Relaxed surfaces of MnTiN2 (P4/mmm)

Miller indices refer to the conventional cell with roughly a = 3.0 Å, c = 12.9 Å. A slab's termination, or an adsorbate's site, needn't be the most stable one. Unless it was free, the lattice is the bulk crystal's, which may come from another functional.

A (001) slab (6 Mn, 12 N and 6 Ti atoms), relaxed in RPBE with the first 12 atoms held:
24
Lattice="4.2361 0 0 0 4.2544 0 0 0 25.3357" pbc="T T F"
Mn 0 0 6.105
N 2.118 0 6.128
N 0 2.127 6.128
Mn 2.118 2.127 6.105
N 0 0 8.212
Mn 2.118 0 8.163
Mn 0 2.127 8.163
N 2.118 2.127 8.212
Ti 0 0 10.298
N 2.118 0 10.304
N 0 2.127 10.304
Ti 2.118 2.127 10.298
N 0 0 12.465
Ti 2.118 0 12.467
Ti 0 2.127 12.467
N 2.118 2.127 12.465
N 2.118 0 14.604
N 0 2.127 14.604
Ti 0 0 14.656
Ti 2.118 2.127 14.656
N 0 0 16.768
Mn 2.118 0 16.812
Mn 0 2.127 16.812
N 2.118 2.127 16.768

A (001) slab with H added as an adsorbate (1 H, 12 Mn, 24 N and 12 Ti atoms, net moment 0.1 μB), relaxed in RPBE with the first 24 atoms held:
49
Lattice="4.2361 4.2544 0 -4.2361 4.2544 0 0 0 25.3357" pbc="T T F"
Mn 0 2.127 6.035
Mn -2.118 4.254 6.035
Mn 2.118 4.254 6.035
Mn 0 6.382 6.035
N 0 0 6.079
N -2.118 2.127 6.079
N 2.118 2.127 6.079
N 0 4.254 6.079
Ti 0 0 8.193
Ti -2.118 2.127 8.193
N 0 2.127 8.244
Ti 2.118 2.127 8.193
N -2.118 4.254 8.244
Ti 0 4.254 8.193
N 2.118 4.254 8.244
N 0 6.382 8.244
N 0 0 10.384
N -2.118 2.127 10.384
Ti 0 2.127 10.384
N 2.118 2.127 10.384
Ti -2.118 4.254 10.384
N 0 4.254 10.384
Ti 2.118 4.254 10.384
Ti 0 6.382 10.384
N 0 2.127 12.488
Ti -2.118 2.127 12.552
Ti 2.118 2.127 12.552
N -2.118 4.254 12.56
Ti 0 4.269 12.567
N 2.118 4.254 12.56
N 0 6.381 12.552
Ti 0 8.493 12.567
Mn 0 2.127 14.554
N 0 0.017 14.66
N -2.1 2.127 14.659
N 2.101 2.127 14.659
N 0 4.236 14.661
Mn -2.118 4.254 14.714
Mn 2.118 4.254 14.714
Mn 0 6.381 14.689
N -2.118 4.253 16.737
N 2.118 4.253 16.737
N 0 6.381 16.728
Mn 0 4.304 16.777
Mn -2.113 6.381 16.78
Mn 2.113 6.381 16.781
Mn 0 8.458 16.777
N 0 2.126 17.337
H 0 2.126 18.371

A (001) slab with OH added as an adsorbate (1 H, 12 Mn, 24 N, 1 O and 12 Ti atoms, net moment 0.4 μB), relaxed in RPBE with the first 24 atoms held:
50
Lattice="4.2361 4.2544 0 -4.2361 4.2544 0 0 0 25.3357" pbc="T T F"
Mn 0 2.127 6.035
Mn -2.118 4.254 6.035
Mn 2.118 4.254 6.035
Mn 0 6.382 6.035
N 0 0 6.079
N -2.118 2.127 6.079
N 2.118 2.127 6.079
N 0 4.254 6.079
Ti 0 0 8.193
Ti -2.118 2.127 8.193
N 0 2.127 8.244
Ti 2.118 2.127 8.193
N -2.118 4.254 8.244
Ti 0 4.254 8.193
N 2.118 4.254 8.244
N 0 6.382 8.244
N 0 0 10.384
N -2.118 2.127 10.384
Ti 0 2.127 10.384
N 2.118 2.127 10.384
Ti -2.118 4.254 10.384
N 0 4.254 10.384
Ti 2.118 4.254 10.384
Ti 0 6.382 10.384
Ti -2.118 2.128 12.544
Ti 2.118 2.128 12.544
N -2.121 4.255 12.544
Ti 0 4.254 12.544
N 2.121 4.255 12.544
N 0 6.384 12.548
Ti 0 0.001 12.56
N 0 2.125 12.551
N -2.118 2.129 14.621
N 2.118 2.129 14.621
N 0 4.255 14.622
Mn 0 2.095 14.685
Mn -2.101 4.256 14.666
Mn 2.101 4.256 14.666
Mn 0 6.41 14.676
N 0 8.508 14.703
N -2.115 4.26 16.644
N 2.115 4.26 16.644
Mn -2.126 2.135 16.719
N 0 2.131 16.695
Mn 2.126 2.135 16.719
Mn 0 4.264 16.725
N 0 6.381 16.669
Mn 0 0.011 16.867
O 0 8.426 18.714
H 0 0.798 19.128

A (001) slab with OH added as an adsorbate (1 H, 12 Mn, 24 N, 1 O and 12 Ti atoms, net moment 0.5 μB), relaxed in RPBE with the first 24 atoms held:
50
Lattice="4.2361 4.2544 0 -4.2361 4.2544 0 0 0 25.3357" pbc="T T F"
Mn 0 0 6.105
Mn -2.118 2.127 6.105
N 0 2.127 6.128
Mn 2.118 2.127 6.105
N -2.118 4.254 6.128
Mn 0 4.254 6.105
N 2.118 4.254 6.128
N 0 6.382 6.128
N 0 0 8.212
N -2.118 2.127 8.212
Mn 0 2.127 8.163
N 2.118 2.127 8.212
Mn -2.118 4.254 8.163
N 0 4.254 8.212
Mn 2.118 4.254 8.163
Mn 0 6.382 8.163
Ti 0 0 10.298
Ti -2.118 2.127 10.298
N 0 2.127 10.304
Ti 2.118 2.127 10.298
N -2.118 4.254 10.304
Ti 0 4.254 10.298
N 2.118 4.254 10.304
N 0 6.382 10.304
Ti 0 2.127 12.467
N 2.118 2.129 12.464
Ti -2.118 4.253 12.461
N 0.002 4.254 12.465
Ti 2.118 4.255 12.459
N 4.234 4.254 12.465
Ti 0 6.382 12.467
N 2.118 6.38 12.467
N -0.001 2.127 14.599
N -2.118 4.253 14.591
N 0.001 6.382 14.599
Ti 2.118 2.133 14.657
Ti 0.001 4.255 14.665
N 2.118 4.255 14.673
Ti 4.235 4.255 14.665
Ti 2.118 6.374 14.665
N -4.214 4.258 16.726
N -0.022 4.258 16.726
N -2.118 6.372 16.732
N -2.118 2.128 16.755
Mn 0.011 2.132 16.8
Mn -2.118 4.259 16.833
Mn -0.011 6.386 16.8
Mn 2.118 4.263 16.963
O 2.118 4.19 18.806
H 2.118 5.081 19.196

A (001) slab (12 Mn, 24 N and 12 Ti atoms), relaxed in RPBE with the first 24 atoms held:
48
Lattice="4.2361 4.2544 0 -4.2361 4.2544 0 0 0 25.3357" pbc="T T F"
Mn 0 2.127 6.035
Mn -2.118 4.254 6.035
Mn 2.118 4.254 6.035
Mn 0 6.382 6.035
N 0 0 6.079
N -2.118 2.127 6.079
N 2.118 2.127 6.079
N 0 4.254 6.079
Ti 0 0 8.193
Ti -2.118 2.127 8.193
N 0 2.127 8.244
Ti 2.118 2.127 8.193
N -2.118 4.254 8.244
Ti 0 4.254 8.193
N 2.118 4.254 8.244
N 0 6.382 8.244
N 0 0 10.384
N -2.118 2.127 10.384
Ti 0 2.127 10.384
N 2.118 2.127 10.384
Ti -2.118 4.254 10.384
N 0 4.254 10.384
Ti 2.118 4.254 10.384
Ti 0 6.382 10.384
Ti 0 0.001 12.55
N 0 2.127 12.549
N -2.118 4.255 12.548
N 2.118 4.255 12.548
N 0 6.382 12.549
Ti -2.118 2.127 12.551
Ti 2.118 2.127 12.551
Ti 0 4.254 12.552
N 0 0 14.635
N -2.118 2.128 14.635
N 2.118 2.128 14.635
N 0 4.255 14.635
Mn 0 2.127 14.68
Mn -2.118 4.255 14.678
Mn 2.118 4.255 14.678
Mn 0 6.382 14.68
Mn 0 0.001 16.734
Mn -2.118 2.127 16.736
N 0 2.127 16.718
Mn 2.118 2.127 16.736
N -2.119 4.255 16.715
Mn 0 4.255 16.738
N 2.119 4.255 16.715
N 0 6.382 16.717
